Relaxed point defects in CoPt7Ta8Ga8 (F-43m)

Each is one defect in a periodic cell, named by the atoms that it adds and removes. Nearby atoms may have rearranged, and its site needn't be the most stable one. Unless it was free, the lattice is the bulk crystal's, which may come from another functional.

One Ga vacancy (Co4Ga31Pt28Ta32), relaxed in r2SCAN:
95
Lattice="0 11.9629 0 -11.9629 0 0 0 0 11.9629" pbc="T T T"
Pt -5.987 0.012 0.012
Pt -3.01 2.995 0.028
Pt -11.951 5.976 0.012
Pt -8.968 8.952 0.028
Ta -10.537 1.426 1.426
Ga -1.458 1.437 1.437
Ta -7.407 4.556 1.372
Ga -4.543 4.577 1.447
Ga -7.386 7.419 1.447
Ta -4.534 7.429 1.425
Ga -10.526 10.505 1.437
Ta -1.435 10.528 1.441
Ga -7.527 1.52 1.52
Ta -4.546 1.545 1.545
Ga -10.443 4.436 1.52
Ta -1.494 4.485 1.491
Ta -10.418 7.417 1.545
Ga -1.496 7.497 1.502
Ta -7.478 10.469 1.491
Ga -4.466 10.467 1.502
Pt -3.01 0.028 2.995
Pt -6.02 3.043 3.043
Pt -0.024 2.988 2.988
Pt -8.92 5.943 3.043
Pt -2.982 5.973 2.986
Pt -11.935 8.952 2.995
Pt -5.99 8.981 2.986
Pt -8.975 11.939 2.988
Ga -10.443 1.52 4.436
Ga -4.473 7.49 4.434
Ta -1.494 1.491 4.485
Ta -4.434 4.493 4.493
Ga -1.455 4.533 4.533
Ta -1.436 7.416 4.545
Ta -7.47 7.529 4.493
Ta -10.472 10.469 4.485
Ga -7.43 10.508 4.533
Ta -4.547 10.527 4.545
Ga -1.512 10.451 4.466
Ta -7.407 1.372 4.556
Ga -4.543 1.447 4.577
Ta -10.591 4.556 4.556
Ga -10.515 7.419 4.577
Pt -8.92 3.043 5.943
Pt -6.026 5.937 5.937
Pt -11.951 0.012 5.976
Pt -2.982 2.986 5.973
Co -0.01 5.973 5.973
Pt -8.977 8.981 5.973
Pt -3.005 8.958 5.987
Co -5.99 11.952 5.973
Ga -7.386 1.447 7.419
Ta -4.534 1.425 7.429
Ta -10.418 1.545 7.417
Ta -1.436 4.545 7.416
Ga -10.515 4.577 7.419
Ta -10.538 7.429 7.429
Ta -4.532 7.431 7.431
Ga -1.455 7.428 7.428
Ta -7.418 10.527 7.416
Ga -4.535 10.508 7.428
Ga -1.496 1.502 7.497
Ga -4.473 4.434 7.49
Ta -7.47 4.493 7.529
Ga -7.529 7.49 7.49
Ga -10.461 10.467 7.497
Ta -1.495 10.468 7.47
Pt -8.968 0.028 8.952
Pt -11.935 2.995 8.952
Pt -5.99 2.986 8.981
Pt -8.977 5.973 8.981
Pt -3.005 5.987 8.958
Pt -5.976 8.958 8.958
Pt -0.015 8.976 8.976
Pt -2.987 11.948 8.976
Ga -10.526 1.437 10.505
Ta -1.435 1.441 10.528
Ta -7.478 1.491 10.469
Ga -4.466 1.502 10.467
Ta -10.472 4.485 10.469
Ga -7.43 4.533 10.508
Ta -4.547 4.545 10.527
Ga -1.512 4.466 10.451
Ta -7.418 7.416 10.527
Ga -4.535 7.428 10.508
Ga -10.461 7.497 10.467
Ta -1.495 7.47 10.468
Ta -10.522 10.528 10.528
Ga -7.496 10.451 10.451
Ta -4.493 10.468 10.468
Ga -1.44 10.523 10.523
Pt -8.975 2.988 11.939
Pt -2.987 8.976 11.948
Co -5.99 5.973 11.952
Co -0.002 11.961 11.961
